Relaxed structures from a DFT study of interstitial Cu at the Σ5 (210)[001] symmetric tilt grain boundary in diamond-cubic Si

They can include metastable forms and reference structures, such as a clean host or a free molecule. Learned potentials proposed many of the starting structures, and made any amorphous part.

A periodic cell (CuSi144, charge +1), relaxed in r2SCAN:
145
Lattice="8.1664 6.0868 0 -8.1664 6.0868 0 0 0 29.2771" pbc="T T T"
Si -0.825 4.312 0.568
Si 4.619 4.313 0.569
Si 1.898 10.399 0.567
Si -7.601 6.199 0.909
Si -2.158 6.197 0.915
Si 3.285 6.197 0.916
Si 1.838 1.911 1.668
Si -0.885 7.997 1.67
Si 4.559 7.997 1.669
Si 0.466 3.675 2.388
Si -2.255 9.763 2.388
Si 3.189 9.762 2.386
Si 7.312 5.55 2.748
Si -3.578 5.547 2.757
Si 1.865 5.547 2.757
Si -4.931 7.353 3.45
Si 5.957 7.351 3.449
Si 0.512 7.352 3.453
Si -0.897 3.085 4.17
Si -3.619 9.174 4.171
Si 1.827 9.173 4.169
Si -2.25 4.95 4.634
Si 3.191 4.95 4.637
Si 0.476 11.043 4.622
Si -0.87 6.746 5.277
Si 4.577 6.744 5.273
Si -6.312 6.752 5.274
Si 3.227 8.559 5.945
Si 0.494 2.47 5.954
Si -2.222 8.56 5.952
Si -0.884 10.436 6.449
Si -3.597 4.34 6.472
Si 1.837 4.338 6.472
Si 0.47 6.142 7.121
Si 5.915 6.145 7.123
Si -4.959 6.15 7.113
Si -0.882 1.86 7.768
Si 1.859 7.934 7.755
Si -3.602 7.96 7.765
Si 0.548 9.836 8.216
Si -2.228 3.728 8.287
Si 3.206 3.724 8.287
Si -0.862 5.529 8.973
Si 4.562 5.529 8.96
Si -6.305 5.559 8.954
Si 0.457 1.243 9.611
Si -2.243 7.335 9.596
Si 3.191 7.335 9.61
Si -0.827 9.221 9.99
Si -3.611 3.106 10.074
Si 1.819 3.105 10.071
Si -4.957 4.906 10.783
Si 0.505 4.922 10.803
Si 5.949 4.939 10.787
Si -0.855 0.644 11.503
Si -3.603 6.708 11.512
Si 1.858 6.727 11.484
Si -2.259 2.515 11.863
Si 3.15 2.52 11.88
Si 0.473 8.604 11.855
Cu -2.123 8.687 11.889
Si -0.88 4.269 12.588
Si 4.498 4.322 12.611
Si 1.825 10.381 12.596
Si -2.176 6.043 13.373
Si -7.621 6.085 13.355
Si 3.253 6.139 13.361
Si 1.884 1.874 13.708
Si 4.629 7.988 13.695
Si -0.818 7.919 13.754
Si 0.08 3.265 14.464
Si -2.666 9.349 14.476
Si 2.825 9.373 14.451
Si -1.729 1.888 15.226
Si -4.461 7.956 15.224
Si 1.031 8.004 15.243
Si -3.119 6.082 15.589
Si 2.328 6.089 15.583
Si 7.773 6.091 15.573
Si -4.393 4.284 16.339
Si 1.049 4.289 16.326
Si -1.663 10.378 16.327
Si -3.015 2.522 17.048
Si 2.425 2.526 17.046
Si -0.298 8.614 17.048
Si -7.141 6.74 17.416
Si -1.692 6.737 17.421
Si 3.751 6.741 17.422
Si -5.789 4.936 18.116
Si -0.34 4.933 18.115
Si 5.101 4.931 18.11
Si -1.656 3.114 18.833
Si 3.787 3.112 18.83
Si 1.067 9.201 18.833
Si -0.301 1.25 19.296
Si -3.022 7.337 19.297
Si 2.421 7.336 19.299
Si -4.402 5.539 19.937
Si 1.042 5.538 19.938
Si 6.486 5.538 19.934
Si -3.049 3.727 20.615
Si 2.396 3.726 20.613
Si -0.329 9.813 20.613
Si 1.051 1.86 21.133
Si -1.672 7.946 21.134
Si 3.774 7.947 21.134
Si -5.747 6.143 21.778
Si -0.303 6.143 21.779
Si 5.141 6.142 21.777
Si -1.67 4.339 22.424
Si 3.774 4.338 22.423
Si 1.052 10.426 22.421
Si -0.326 2.472 22.943
Si -3.049 8.559 22.944
Si 2.396 8.559 22.943
Si -4.401 6.746 23.619
Si 1.043 6.746 23.619
Si 6.487 6.746 23.618
Si -3.021 4.95 24.26
Si 2.424 4.95 24.259
Si -0.298 11.036 24.258
Si 1.069 3.085 24.724
Si -1.652 9.172 24.724
Si 3.791 9.172 24.724
Si -5.783 7.351 25.442
Si -0.339 7.351 25.443
Si 5.105 7.351 25.441
Si -7.135 5.546 26.135
Si -1.691 5.546 26.138
Si 3.753 5.546 26.138
Si -0.292 3.675 26.507
Si -3.014 9.761 26.508
Si 2.43 9.761 26.507
Si -1.664 1.91 27.223
Si -4.386 7.997 27.224
Si 1.058 7.997 27.225
Si -3.112 6.196 27.978
Si 2.332 6.197 27.978
Si 7.777 6.196 27.975
Si -4.444 4.312 28.326
Si 0.999 4.312 28.327
Si -1.723 10.399 28.328
Si -2.634 2.931 29.085
Si 2.81 2.933 29.085
Si 0.087 9.019 29.086

A periodic cell (CuSi144, charge +1), relaxed in r2SCAN:
145
Lattice="8.1664 6.0868 0 -8.1664 6.0868 0 0 0 29.2771" pbc="T T T"
Si -2.767 2.872 0.045
Si 2.677 2.871 0.046
Si -0.045 8.957 0.045
Si -0.958 4.252 0.805
Si 4.487 4.252 0.803
Si 1.764 10.338 0.805
Si 3.155 6.138 1.146
Si -7.736 6.136 1.152
Si -2.292 6.136 1.152
Si 1.704 1.849 1.907
Si -1.019 7.936 1.906
Si 4.426 7.938 1.905
Si 0.334 3.615 2.625
Si -2.389 9.701 2.623
Si 3.055 9.7 2.624
Si -3.713 5.486 2.994
Si 1.734 5.489 2.985
Si 7.177 5.486 2.993
Si -5.066 7.291 3.689
Si 0.38 7.29 3.686
Si 5.824 7.293 3.687
Si -1.031 3.026 4.408
Si -3.751 9.112 4.405
Si 1.692 9.111 4.407
Si -2.387 4.889 4.874
Si 3.065 4.896 4.859
Si 0.338 10.976 4.871
Si -6.448 6.685 5.513
Si -1.001 6.683 5.51
Si 4.443 6.691 5.511
Si 0.367 2.412 6.189
Si -2.351 8.498 6.182
Si 3.082 8.496 6.191
Si -3.741 4.277 6.709
Si 1.704 4.288 6.686
Si -1.009 10.366 6.709
Si 5.796 6.089 7.349
Si -5.108 6.081 7.358
Si 0.337 6.084 7.359
Si -1.013 1.812 8.002
Si -3.719 7.873 7.992
Si 1.707 7.886 8.005
Si -2.372 3.663 8.524
Si 3.136 3.688 8.453
Si 0.361 9.753 8.524
Si -6.439 5.468 9.21
Si -1.016 5.468 9.197
Si 4.45 5.498 9.191
Si 0.346 1.186 9.832
Si -2.387 7.274 9.847
Si 3.046 7.269 9.848
Si 1.762 3.072 10.227
Si -3.758 3.043 10.308
Si -1.022 9.132 10.31
Si 5.798 4.845 11.019
Si -5.072 4.86 11.04
Si 0.371 4.878 11.024
Si 7.152 6.647 11.749
Si -3.719 6.665 11.72
Si 1.734 6.669 11.74
Si -2.427 2.458 12.116
Cu 0.467 2.538 12.126
Si 3.063 2.456 12.092
Si 0.33 8.54 12.1
Si 4.415 4.232 12.833
Si -1.079 4.26 12.848
Si 1.709 10.294 12.825
Si -7.752 5.981 13.61
Si 3.135 6.023 13.591
Si -2.324 6.077 13.598
Si -0.947 7.926 13.932
Si 4.474 7.899 13.945
Si 1.773 1.77 13.992
Si -0.076 3.201 14.713
Si -2.751 9.311 14.687
Si 2.671 9.29 14.701
Si -1.87 1.808 15.461
Si -4.544 7.943 15.48
Si 0.862 7.912 15.463
Si -3.248 6.027 15.82
Si 2.197 6.029 15.809
Si 7.638 6.02 15.826
Si -4.527 4.227 16.563
Si 0.928 4.229 16.564
Si -1.802 10.309 16.576
Si -3.15 2.465 17.282
Si 2.292 2.465 17.285
Si -0.425 8.548 17.285
Si -7.268 6.675 17.657
Si -1.824 6.68 17.659
Si 3.616 6.679 17.653
Si -0.475 4.869 18.347
Si -5.915 4.871 18.352
Si 4.968 4.874 18.353
Si -1.788 3.05 19.067
Si 3.658 3.052 19.07
Si 0.935 9.139 19.07
Si -0.431 1.188 19.534
Si -3.154 7.274 19.535
Si 2.29 7.275 19.533
Si -4.533 5.477 20.175
Si 0.91 5.477 20.171
Si 6.355 5.477 20.174
Si 2.262 3.664 20.85
Si -3.18 3.665 20.85
Si -0.458 9.752 20.851
Si 0.919 1.798 21.371
Si -1.802 7.886 21.371
Si 3.642 7.885 21.369
Si -5.879 6.081 22.015
Si -0.435 6.08 22.013
Si 5.01 6.082 22.015
Si -1.802 4.277 22.66
Si 3.643 4.277 22.658
Si 0.92 10.364 22.661
Si -0.458 2.41 23.181
Si -3.18 8.497 23.18
Si 2.265 8.497 23.18
Si -4.533 6.685 23.856
Si 0.912 6.684 23.854
Si 6.356 6.685 23.856
Si -3.152 4.888 24.496
Si 2.292 4.888 24.494
Si -0.43 10.975 24.497
Si 0.938 3.024 24.961
Si -1.785 9.111 24.96
Si 3.66 9.111 24.96
Si -5.915 7.29 25.679
Si -0.471 7.29 25.678
Si 4.974 7.29 25.679
Si -7.268 5.485 26.374
Si -1.824 5.485 26.374
Si 3.621 5.485 26.372
Si -0.424 3.613 26.744
Si -3.147 9.7 26.744
Si 2.298 9.7 26.744
Si -1.796 1.849 27.461
Si -4.518 7.936 27.462
Si 0.926 7.936 27.46
Si -3.245 6.135 28.215
Si 2.2 6.135 28.211
Si 7.644 6.135 28.215
Si -4.578 4.251 28.564
Si 0.867 4.251 28.565
Si -1.855 10.338 28.563

A periodic cell (CuSi144, charge +1), relaxed in r2SCAN:
145
Lattice="8.1664 6.0868 0 -8.1664 6.0868 0 0 0 29.2771" pbc="T T T"
Si -2.694 2.882 0.041
Si 2.749 2.881 0.045
Si 0.028 8.968 0.046
Si -0.886 4.262 0.803
Si 4.558 4.261 0.805
Si 1.837 10.348 0.807
Si -7.663 6.146 1.15
Si -2.219 6.146 1.153
Si 3.225 6.146 1.151
Si 1.776 1.86 1.906
Si -0.946 7.947 1.907
Si 4.499 7.948 1.901
Si 0.404 3.624 2.622
Si -2.317 9.711 2.624
Si 3.13 9.71 2.625
Si -3.639 5.496 2.994
Si 1.801 5.496 2.991
Si 7.25 5.495 2.991
Si -4.994 7.3 3.687
Si 0.449 7.301 3.69
Si 5.898 7.304 3.68
Si -0.957 3.037 4.407
Si -3.681 9.12 4.407
Si 1.767 9.119 4.409
Si -2.314 4.898 4.875
Si 3.128 4.896 4.868
Si 0.415 10.986 4.865
Si -6.373 6.695 5.513
Si -0.934 6.695 5.513
Si 4.501 6.702 5.491
Si 0.441 2.421 6.186
Si -2.291 8.505 6.191
Si 3.158 8.511 6.197
Si -3.661 4.292 6.716
Si 1.777 4.295 6.708
Si -0.927 10.359 6.701
Si 5.887 6.101 7.294
Si -5.033 6.094 7.359
Si 0.408 6.091 7.357
Si -0.944 1.817 7.992
Si -3.652 7.887 8.013
Si 1.779 7.886 8.006
Si -2.291 3.677 8.531
Si 3.154 3.664 8.516
Si 0.436 9.756 8.526
Si 4.569 5.517 9.149
Si -6.366 5.471 9.202
Si -0.925 5.486 9.202
Si 0.362 1.135 9.831
Si 3.138 7.303 9.85
Si -2.311 7.278 9.852
Si 1.713 2.988 10.29
Si -3.664 3.072 10.331
Si -0.963 9.146 10.303
Cu 3.065 4.859 10.88
Si -4.996 4.887 11.041
Si 0.431 4.874 11.045
Si 5.904 4.891 11.036
Si -3.629 6.687 11.732
Si 1.785 6.725 11.784
Si 7.245 6.694 11.754
Si -2.315 2.481 12.118
Si 3.114 2.46 12.105
Si 0.377 8.602 12.113
Si 1.788 10.335 12.835
Si -0.94 4.238 12.85
Si 4.51 4.248 12.851
Si -7.662 6.044 13.59
Si -2.224 6.04 13.589
Si 3.222 6.056 13.623
Si 1.83 1.85 13.941
Si -0.882 7.918 13.937
Si 4.566 7.936 13.941
Si 0.025 3.224 14.715
Si -2.696 9.285 14.716
Si 2.749 9.308 14.7
Si -1.783 1.84 15.466
Si -4.513 7.916 15.459
Si 0.939 7.929 15.458
Si -3.168 6.037 15.809
Si 2.269 6.046 15.834
Si 7.722 6.045 15.807
Si -4.446 4.24 16.565
Si 0.999 4.241 16.576
Si -1.724 10.336 16.564
Si -3.072 2.479 17.286
Si 2.373 2.476 17.285
Si -0.353 8.565 17.279
Si -7.194 6.691 17.654
Si -1.75 6.691 17.652
Si 3.697 6.696 17.665
Si -5.841 4.887 18.348
Si -0.398 4.888 18.355
Si 5.047 4.887 18.351
Si -1.711 3.066 19.071
Si 3.735 3.064 19.068
Si 1.008 9.155 19.065
Si -0.356 1.202 19.533
Si -3.077 7.287 19.533
Si 2.363 7.291 19.537
Si -4.458 5.491 20.173
Si 0.986 5.492 20.176
Si 6.431 5.491 20.174
Si 2.34 3.678 20.849
Si -0.383 9.765 20.849
Si -3.105 3.679 20.852
Si 0.996 1.811 21.369
Si -1.726 7.898 21.369
Si 3.716 7.9 21.372
Si -5.804 6.094 22.014
Si -0.359 6.095 22.017
Si 5.083 6.095 22.014
Si -1.727 4.291 22.661
Si 3.718 4.29 22.659
Si 0.995 10.377 22.659
Si -0.383 2.423 23.179
Si -3.105 8.51 23.179
Si 2.339 8.511 23.182
Si -4.458 6.697 23.855
Si 0.986 6.697 23.857
Si 6.43 6.697 23.855
Si -3.078 4.901 24.497
Si 2.367 4.9 24.496
Si -0.356 10.987 24.495
Si 1.012 3.036 24.96
Si -1.71 9.123 24.96
Si 3.734 9.123 24.962
Si -5.841 7.301 25.678
Si -0.397 7.302 25.68
Si 5.048 7.301 25.678
Si -7.194 5.496 26.373
Si -1.75 5.497 26.375
Si 3.695 5.496 26.374
Si -0.35 3.624 26.743
Si -3.072 9.711 26.744
Si 2.371 9.711 26.744
Si -1.722 1.86 27.459
Si -4.445 7.947 27.461
Si 0.999 7.947 27.462
Si -3.172 6.147 28.215
Si 2.273 6.146 28.214
Si 7.717 6.146 28.213
Si -4.506 4.263 28.565
Si 0.94 4.262 28.564
Si -1.783 10.348 28.565

A periodic cell (CuSi144, charge +1), relaxed in r2SCAN:
145
Lattice="8.1664 6.0868 0 -8.1664 6.0868 0 0 0 29.2771" pbc="T T T"
Si -2.719 2.877 0.005
Si 2.724 2.875 0.002
Si 0.003 8.963 0.004
Si -0.909 4.257 0.76
Si 4.534 4.255 0.761
Si 1.812 10.343 0.764
Si -7.688 6.14 1.112
Si -2.243 6.141 1.11
Si 3.201 6.14 1.109
Si 1.752 1.855 1.863
Si -0.97 7.941 1.864
Si 4.474 7.941 1.864
Si 0.381 3.619 2.58
Si -2.342 9.705 2.581
Si 3.103 9.705 2.582
Si -3.665 5.491 2.949
Si 1.78 5.491 2.95
Si 7.223 5.49 2.951
Si -5.018 7.296 3.644
Si 0.427 7.296 3.645
Si 5.871 7.296 3.646
Si -0.983 3.031 4.361
Si -3.704 9.117 4.363
Si 1.74 9.117 4.365
Si -2.336 4.896 4.826
Si 3.109 4.895 4.827
Si 0.385 10.981 4.828
Si -6.402 6.692 5.466
Si -0.956 6.692 5.467
Si 4.488 6.692 5.468
Si 0.412 2.419 6.14
Si -2.309 8.504 6.144
Si 3.136 8.504 6.146
Si -3.688 4.287 6.661
Si 1.757 4.285 6.661
Si -0.966 10.371 6.664
Si -5.056 6.089 7.307
Si 0.391 6.089 7.307
Si 5.834 6.089 7.309
Si -0.967 1.809 7.948
Si -3.687 7.891 7.953
Si 1.757 7.893 7.955
Si -2.309 3.676 8.47
Si 3.135 3.673 8.471
Si 0.411 9.759 8.474
Si -6.403 5.486 9.147
Si -0.953 5.486 9.148
Si 4.486 5.485 9.148
Si 0.388 1.201 9.781
Si -2.336 7.279 9.788
Si 3.108 7.282 9.792
Si -3.71 3.067 10.247
Si 1.746 3.061 10.255
Si -0.983 9.143 10.254
Si -5.024 4.885 10.973
Si 0.433 4.882 10.972
Si 5.868 4.877 10.97
Si 7.21 6.694 11.645
Si -3.658 6.681 11.669
Si 1.784 6.688 11.675
Si -2.346 2.478 12.026
Si 3.116 2.473 12.034
Si 0.375 8.553 12.04
Si -0.967 4.235 12.751
Si 4.482 4.24 12.765
Si 1.739 10.325 12.751
Si -2.248 6.025 13.519
Si 3.206 6.04 13.526
Si -7.7 6.055 13.474
Si 4.516 7.954 13.847
Si 1.839 1.82 13.855
Si -0.91 7.905 13.86
Si 0.073 3.242 14.597
Si -2.72 9.277 14.615
Si 2.697 9.31 14.623
Si -1.793 1.966 15.332
Si -4.526 7.905 15.392
Si 0.902 7.916 15.386
Si -3.189 6.024 15.74
Si 2.222 6.028 15.735
Si 7.763 6.017 15.711
Si -4.508 4.248 16.482
Si 0.97 4.228 16.512
Si -1.7 10.238 16.482
Cu 5.555 6.296 16.558
Si -3.113 2.521 17.227
Si 2.344 2.458 17.205
Si -0.34 8.503 17.254
Si -7.222 6.683 17.6
Si -1.788 6.665 17.601
Si 3.554 6.691 17.644
Si -5.866 4.881 18.298
Si -0.424 4.872 18.297
Si 5.008 4.834 18.352
Si 3.678 3.017 19.011
Si -1.744 3.058 19.023
Si 0.984 9.158 19.036
Si -0.39 1.19 19.477
Si -3.1 7.268 19.486
Si 2.32 7.298 19.559
Si -4.489 5.479 20.128
Si 0.95 5.471 20.132
Si 6.405 5.482 20.146
Si -3.128 3.675 20.81
Si 2.313 3.665 20.805
Si -0.412 9.754 20.819
Si 0.962 1.798 21.321
Si -1.758 7.886 21.327
Si 3.708 7.896 21.358
Si -5.833 6.085 21.97
Si -0.388 6.085 21.976
Si 5.061 6.08 21.988
Si -1.754 4.282 22.622
Si 3.689 4.276 22.618
Si 0.969 10.37 22.624
Si -0.41 2.413 23.136
Si -3.131 8.498 23.139
Si 2.311 8.504 23.152
Si -4.488 6.688 23.813
Si 0.96 6.688 23.816
Si 6.408 6.689 23.823
Si -3.105 4.894 24.457
Si 2.34 4.891 24.454
Si -0.38 10.978 24.461
Si 0.985 3.026 24.918
Si -1.736 9.114 24.919
Si 3.71 9.116 24.927
Si -5.867 7.294 25.638
Si -0.422 7.294 25.639
Si 5.022 7.294 25.643
Si -7.219 5.49 26.337
Si -1.776 5.49 26.334
Si 3.669 5.488 26.332
Si -0.378 3.617 26.701
Si -3.098 9.704 26.702
Si 2.346 9.705 26.708
Si -1.747 1.854 27.423
Si -4.47 7.94 27.419
Si 0.975 7.94 27.421
Si -3.196 6.141 28.174
Si 2.248 6.139 28.173
Si 7.692 6.14 28.176
Si -4.529 4.257 28.525
Si 0.915 4.255 28.519
Si -1.807 10.342 28.521

A periodic cell (CuSi144, charge +1), relaxed in r2SCAN:
145
Lattice="8.1664 6.0868 0 -8.1664 6.0868 0 0 0 29.2771" pbc="T T T"
Si -0.916 4.256 0.754
Si 4.529 4.256 0.754
Si 1.807 10.343 0.754
Si -7.693 6.141 1.101
Si -2.25 6.14 1.104
Si 3.195 6.14 1.102
Si 1.746 1.854 1.856
Si -0.976 7.94 1.856
Si 4.468 7.941 1.854
Si 0.375 3.618 2.574
Si -2.347 9.705 2.573
Si 3.097 9.705 2.572
Si -3.671 5.489 2.945
Si 1.774 5.49 2.942
Si 7.219 5.49 2.94
Si -5.024 7.294 3.638
Si 0.42 7.294 3.638
Si 5.866 7.295 3.634
Si -0.988 3.029 4.356
Si -3.71 9.115 4.355
Si 1.733 9.116 4.353
Si -2.344 4.892 4.823
Si 3.103 4.893 4.819
Si 0.38 10.981 4.817
Si -6.407 6.69 5.461
Si -0.963 6.689 5.461
Si 4.483 6.691 5.455
Si 0.406 2.415 6.138
Si -2.316 8.502 6.136
Si 3.13 8.502 6.131
Si -3.695 4.281 6.659
Si 1.751 4.281 6.654
Si -0.971 10.37 6.652
Si -5.061 6.086 7.303
Si 0.383 6.083 7.3
Si 5.829 6.088 7.295
Si -0.972 1.804 7.948
Si -3.693 7.889 7.946
Si 1.751 7.89 7.937
Si -2.321 3.665 8.472
Si 3.127 3.669 8.465
Si 0.411 9.758 8.458
Si -6.406 5.483 9.145
Si -0.964 5.476 9.139
Si 4.479 5.485 9.132
Si 0.38 1.194 9.784
Si -2.337 7.277 9.778
Si 3.099 7.281 9.772
Si 1.733 3.06 10.249
Si -0.978 9.141 10.238
Si -3.714 3.053 10.259
Si 5.881 4.882 10.937
Si -5.027 4.877 10.97
Si 0.403 4.87 10.973
Si 1.751 6.691 11.636
Si -3.655 6.668 11.657
Si 7.215 6.687 11.662
Si 3.117 2.455 12.012
Si 0.37 8.572 12.037
Si -2.367 2.453 12.053
Si 4.503 4.225 12.729
Si -0.991 4.225 12.764
Si 1.755 10.328 12.767
Si -7.729 6.022 13.522
Si -2.257 6.033 13.516
Si 3.185 6.046 13.452
Si 1.833 1.793 13.843
Si -0.913 7.91 13.851
Si 4.529 7.912 13.902
Si -0.01 3.23 14.637
Cu 2.524 4.045 14.571
Si -2.714 9.307 14.623
Si 2.718 9.303 14.636
Si -1.81 1.817 15.419
Si -4.541 7.916 15.412
Si 0.905 7.919 15.373
Si -3.181 6.031 15.746
Si 7.696 6.029 15.758
Si 2.241 6.058 15.826
Si -4.481 4.243 16.502
Si -1.747 10.312 16.499
Si 0.923 4.231 16.557
Si -3.095 2.489 17.23
Si 2.328 2.463 17.247
Si -0.369 8.546 17.217
Si -7.231 6.673 17.607
Si -1.787 6.694 17.602
Si 3.691 6.691 17.63
Si -5.866 4.877 18.298
Si -0.457 4.893 18.342
Si 5.034 4.871 18.296
Si -1.751 3.054 19.033
Si 3.702 3.064 19.019
Si 0.982 9.144 19.009
Si -0.387 1.193 19.487
Si -3.112 7.285 19.484
Si 2.338 7.286 19.492
Si -4.489 5.485 20.124
Si 0.959 5.49 20.137
Si 6.404 5.48 20.126
Si -3.141 3.673 20.811
Si 2.309 3.672 20.803
Si -0.408 9.755 20.797
Si 0.965 1.805 21.322
Si -1.758 7.894 21.32
Si 3.686 7.892 21.33
Si -5.834 6.088 21.966
Si -0.392 6.092 21.973
Si 5.055 6.086 21.966
Si -1.757 4.285 22.616
Si 3.687 4.284 22.613
Si 0.966 10.37 22.61
Si -0.413 2.417 23.132
Si -3.135 8.504 23.131
Si 2.307 8.504 23.137
Si -4.488 6.692 23.807
Si 0.954 6.693 23.814
Si 6.401 6.691 23.807
Si 2.335 4.895 24.449
Si -0.386 10.981 24.446
Si -3.109 4.896 24.451
Si 0.982 3.03 24.913
Si -1.741 9.117 24.912
Si 3.705 9.117 24.914
Si -5.871 7.296 25.63
Si -0.429 7.297 25.634
Si 5.018 7.295 25.63
Si -7.224 5.491 26.324
Si -1.781 5.491 26.328
Si 3.664 5.491 26.326
Si -0.382 3.619 26.695
Si -3.104 9.706 26.695
Si 2.34 9.706 26.695
Si -1.752 1.854 27.411
Si -4.475 7.941 27.412
Si 0.969 7.942 27.414
Si -3.202 6.141 28.168
Si 2.242 6.141 28.166
Si 7.687 6.141 28.164
Si -4.535 4.257 28.514
Si 0.909 4.257 28.514
Si -1.813 10.344 28.514
Si -2.725 2.876 29.271
Si 2.719 2.876 29.273
Si -0.003 8.963 29.274

A periodic cell (CuSi144, charge +1), relaxed in r2SCAN:
145
Lattice="8.1664 6.0868 0 -8.1664 6.0868 0 0 0 29.2771" pbc="T T T"
Si -0.917 4.261 0.755
Si 4.528 4.261 0.754
Si 1.806 10.347 0.754
Si -7.694 6.144 1.102
Si -2.25 6.145 1.102
Si 3.195 6.145 1.1
Si 1.746 1.858 1.856
Si -0.977 7.945 1.855
Si 4.467 7.945 1.856
Si 0.375 3.623 2.574
Si -2.348 9.71 2.573
Si 3.096 9.709 2.574
Si -3.671 5.495 2.942
Si 1.774 5.495 2.942
Si 7.218 5.495 2.943
Si -5.023 7.3 3.638
Si 0.42 7.299 3.637
Si 5.863 7.298 3.638
Si -0.992 3.034 4.355
Si -3.71 9.121 4.357
Si 1.733 9.12 4.356
Si -2.344 4.9 4.821
Si 3.1 4.897 4.82
Si 0.379 10.984 4.821
Si -6.407 6.693 5.46
Si -0.961 6.694 5.462
Si 4.479 6.695 5.46
Si 0.412 2.424 6.132
Si -2.313 8.507 6.136
Si 3.125 8.506 6.139
Si -3.697 4.286 6.654
Si 1.751 4.291 6.66
Si -0.967 10.373 6.659
Si -5.055 6.096 7.299
Si 0.38 6.093 7.307
Si 5.818 6.08 7.302
Si -0.998 1.817 7.918
Si -3.688 7.895 7.947
Si 1.752 7.894 7.952
Si -2.322 3.687 8.47
Si 3.135 3.673 8.463
Si 0.397 9.754 8.477
Si -6.401 5.478 9.137
Si -0.957 5.486 9.154
Si 4.482 5.485 9.152
Si 0.362 1.213 9.751
Si -2.347 7.28 9.785
Si 3.09 7.272 9.793
Si -3.688 3.022 10.252
Si 1.747 3.078 10.256
Si -0.988 9.138 10.262
Si -4.999 4.846 10.978
Si 0.416 4.884 10.987
Si 5.864 4.87 10.971
Cu -6.467 6.686 11.71
Si -3.651 6.69 11.686
Si 1.778 6.682 11.681
Si 7.201 6.675 11.692
Si 0.363 8.543 12.048
Si -2.344 2.478 12.062
Si 3.134 2.528 12.065
Si -0.972 4.239 12.772
Si 4.505 4.28 12.805
Si 1.731 10.301 12.785
Si -2.25 6.031 13.544
Si 3.183 6.05 13.538
Si -7.77 5.985 13.599
Si 1.799 1.835 13.902
Si -0.913 7.918 13.88
Si 4.528 7.926 13.88
Si -0.017 3.216 14.64
Si -2.714 9.299 14.649
Si 2.726 9.309 14.653
Si -1.826 1.846 15.408
Si -4.523 7.912 15.399
Si 0.908 7.927 15.402
Si -3.191 6.03 15.761
Si 2.244 6.043 15.755
Si 7.66 6.054 15.825
Si -4.478 4.241 16.518
Si 0.969 4.237 16.5
Si -1.763 10.311 16.528
Si -3.108 2.475 17.237
Si 2.347 2.475 17.217
Si -0.374 8.557 17.233
Si -7.214 6.695 17.625
Si -1.775 6.686 17.603
Si 3.661 6.688 17.602
Si -5.869 4.881 18.305
Si -0.423 4.878 18.292
Si 5.011 4.884 18.306
Si -1.742 3.064 19.017
Si 3.701 3.058 19.012
Si 0.982 9.148 19.02
Si -0.389 1.201 19.492
Si -3.106 7.284 19.48
Si 2.337 7.284 19.483
Si -4.486 5.488 20.126
Si 0.956 5.486 20.119
Si 6.4 5.486 20.125
Si -3.134 3.675 20.801
Si 2.308 3.673 20.796
Si -0.413 9.761 20.8
Si 0.965 1.809 21.325
Si -1.758 7.895 21.318
Si 3.688 7.895 21.319
Si -5.834 6.091 21.966
Si -0.39 6.09 21.961
Si 5.054 6.091 21.966
Si -1.757 4.288 22.611
Si 3.687 4.286 22.606
Si 0.965 10.374 22.61
Si -0.414 2.421 23.133
Si -3.135 8.507 23.129
Si 2.31 8.507 23.129
Si -4.488 6.695 23.807
Si 0.956 6.694 23.803
Si 6.4 6.694 23.807
Si -3.108 4.898 24.447
Si 2.336 4.897 24.443
Si -0.386 10.985 24.446
Si 0.982 3.034 24.913
Si -1.741 9.12 24.91
Si 3.704 9.12 24.91
Si -5.871 7.3 25.63
Si -0.427 7.299 25.627
Si 5.017 7.299 25.629
Si -7.224 5.494 26.324
Si -1.78 5.495 26.324
Si 3.664 5.494 26.322
Si -0.381 3.623 26.695
Si -3.103 9.709 26.693
Si 2.341 9.709 26.694
Si -1.753 1.858 27.411
Si -4.475 7.945 27.411
Si 0.969 7.945 27.41
Si -3.202 6.145 28.165
Si 2.242 6.144 28.163
Si 7.687 6.144 28.165
Si -4.535 4.261 28.514
Si 0.909 4.261 28.515
Si -1.813 10.347 28.513
Si -2.726 2.88 29.272
Si 2.719 2.88 29.273
Si -0.003 8.966 29.271
